Relaxed structures from a DFT study of the reaction C2H4(g) → C2H4* (addition to dangling bonds; one C atom bonds to each site) at the two atoms of one dimer (bare Ge and bare Ge) on otherwise H-covered Si(001)-2×1

They can include metastable forms and reference structures, such as a clean host or a free molecule. Learned potentials proposed many of the starting structures, and made any amorphous part.

A slab (C2Ge2H50Si110), relaxed in r2SCAN+rVV10 with the first 64 atoms held:
164
Lattice="15.3748 0 0 0 15.3748 0 0 0 25" pbc="T T F"
H 1.922 0.789 6
H 5.766 0.789 6
H 9.609 0.789 6
H 13.453 0.789 6
H 1.922 3.055 6
H 5.766 3.055 6
H 9.609 3.055 6
H 13.453 3.055 6
H 1.922 4.633 6
H 5.766 4.633 6
H 9.609 4.633 6
H 13.453 4.633 6
H 1.922 6.899 6
H 5.766 6.899 6
H 9.609 6.899 6
H 13.453 6.899 6
H 1.922 8.476 6
H 5.766 8.476 6
H 9.609 8.476 6
H 13.453 8.476 6
H 1.922 10.742 6
H 5.766 10.742 6
H 9.609 10.742 6
H 13.453 10.742 6
H 1.922 12.32 6
H 5.766 12.32 6
H 9.609 12.32 6
H 13.453 12.32 6
H 1.922 14.586 6
H 5.766 14.586 6
H 9.609 14.586 6
H 13.453 14.586 6
Si 1.922 1.922 6.968
Si 5.766 1.922 6.968
Si 9.609 1.922 6.968
Si 13.453 1.922 6.968
Si 1.922 5.766 6.968
Si 5.766 5.766 6.968
Si 9.609 5.766 6.968
Si 13.453 5.766 6.968
Si 1.922 9.609 6.968
Si 5.766 9.609 6.968
Si 9.609 9.609 6.968
Si 13.453 9.609 6.968
Si 1.922 13.453 6.968
Si 5.766 13.453 6.968
Si 9.609 13.453 6.968
Si 13.453 13.453 6.968
Si 0 1.922 8.327
Si 3.844 1.922 8.327
Si 7.687 1.922 8.327
Si 11.531 1.922 8.327
Si 0 5.766 8.327
Si 3.844 5.766 8.327
Si 7.687 5.766 8.327
Si 11.531 5.766 8.327
Si 0 9.609 8.327
Si 3.844 9.609 8.327
Si 7.687 9.609 8.327
Si 11.531 9.609 8.327
Si 0 13.453 8.327
Si 3.844 13.453 8.327
Si 7.687 13.453 8.327
Si 11.531 13.453 8.327
Si 3.877 0 9.685
Si 7.656 0 9.684
Si 11.565 0 9.683
Si 15.342 0 9.683
Si 3.873 3.842 9.682
Si 7.659 3.844 9.685
Si 11.566 3.843 9.683
Si 15.338 3.844 9.685
Si 3.874 7.687 9.684
Si 7.659 7.687 9.683
Si 11.566 7.687 9.685
Si 15.336 7.687 9.685
Si 3.874 11.532 9.682
Si 7.659 11.531 9.685
Si 11.566 11.532 9.683
Si 15.338 11.531 9.685
Si 1.922 0 10.958
Si 9.61 0 10.958
Si 1.919 3.843 10.957
Si 9.614 3.845 10.961
Si 1.919 7.687 10.956
Si 9.61 7.687 10.96
Si 1.92 11.531 10.957
Si 9.614 11.529 10.961
Si 5.767 0 11.127
Si 13.454 0 11.124
Si 5.763 3.837 11.119
Si 13.45 3.849 11.131
Si 5.767 7.687 11.12
Si 13.451 7.687 11.133
Si 5.764 11.537 11.119
Si 13.451 11.526 11.13
Si 1.921 1.922 12.274
Si 9.614 1.922 12.274
Si 1.914 5.766 12.273
Si 9.646 5.768 12.279
Si 1.915 9.609 12.273
Si 9.647 9.606 12.279
Si 1.921 13.453 12.274
Si 9.614 13.453 12.274
Si 5.767 1.922 12.529
Si 13.452 1.922 12.524
Si 5.755 5.761 12.515
Si 13.427 5.767 12.538
Si 5.756 9.613 12.515
Si 13.428 9.608 12.538
Si 5.767 13.453 12.53
Si 13.452 13.453 12.524
Si 7.796 5.707 13.727
Si 7.798 9.667 13.726
Si 0.107 1.922 13.766
Si 3.734 1.921 13.767
Si 7.8 1.916 13.767
Si 11.425 1.925 13.769
Si 0.096 5.765 13.761
Si 3.73 5.763 13.764
Si 11.416 5.842 13.816
Si 11.417 9.534 13.815
Si 0.097 9.61 13.761
Si 3.73 9.612 13.765
Si 0.107 13.453 13.766
Si 3.734 13.454 13.767
Si 7.8 13.458 13.768
Si 11.425 13.451 13.769
Ge 8.552 7.687 14.845
Si 0.716 0 14.986
Si 3.124 0 14.987
Si 8.414 0 14.99
Si 10.822 0 14.986
Si 0.712 3.846 14.984
Si 3.12 3.843 14.985
Si 8.435 3.829 14.984
Si 10.844 3.865 14.969
Si 0.706 7.687 14.98
Si 3.111 7.687 14.976
Si 0.712 11.528 14.984
Si 3.12 11.532 14.985
Si 8.436 11.545 14.985
Si 10.845 11.51 14.969
Ge 11.1 7.689 15.429
H 6.251 6.809 16.311
H 0.183 0 16.381
H 3.66 0 16.381
H 7.874 0 16.382
H 11.353 0 16.381
H 0.181 3.845 16.38
H 3.66 3.849 16.379
H 11.349 3.839 16.376
H 7.877 3.86 16.372
H 0.182 7.687 16.379
H 3.644 7.688 16.375
H 6.303 8.655 16.357
H 0.181 11.529 16.38
H 3.66 11.526 16.379
H 7.878 11.512 16.373
H 11.35 11.537 16.376
C 6.807 7.712 16.533
C 8.04 7.663 17.117
H 8.486 6.721 17.409
H 8.54 8.564 17.453
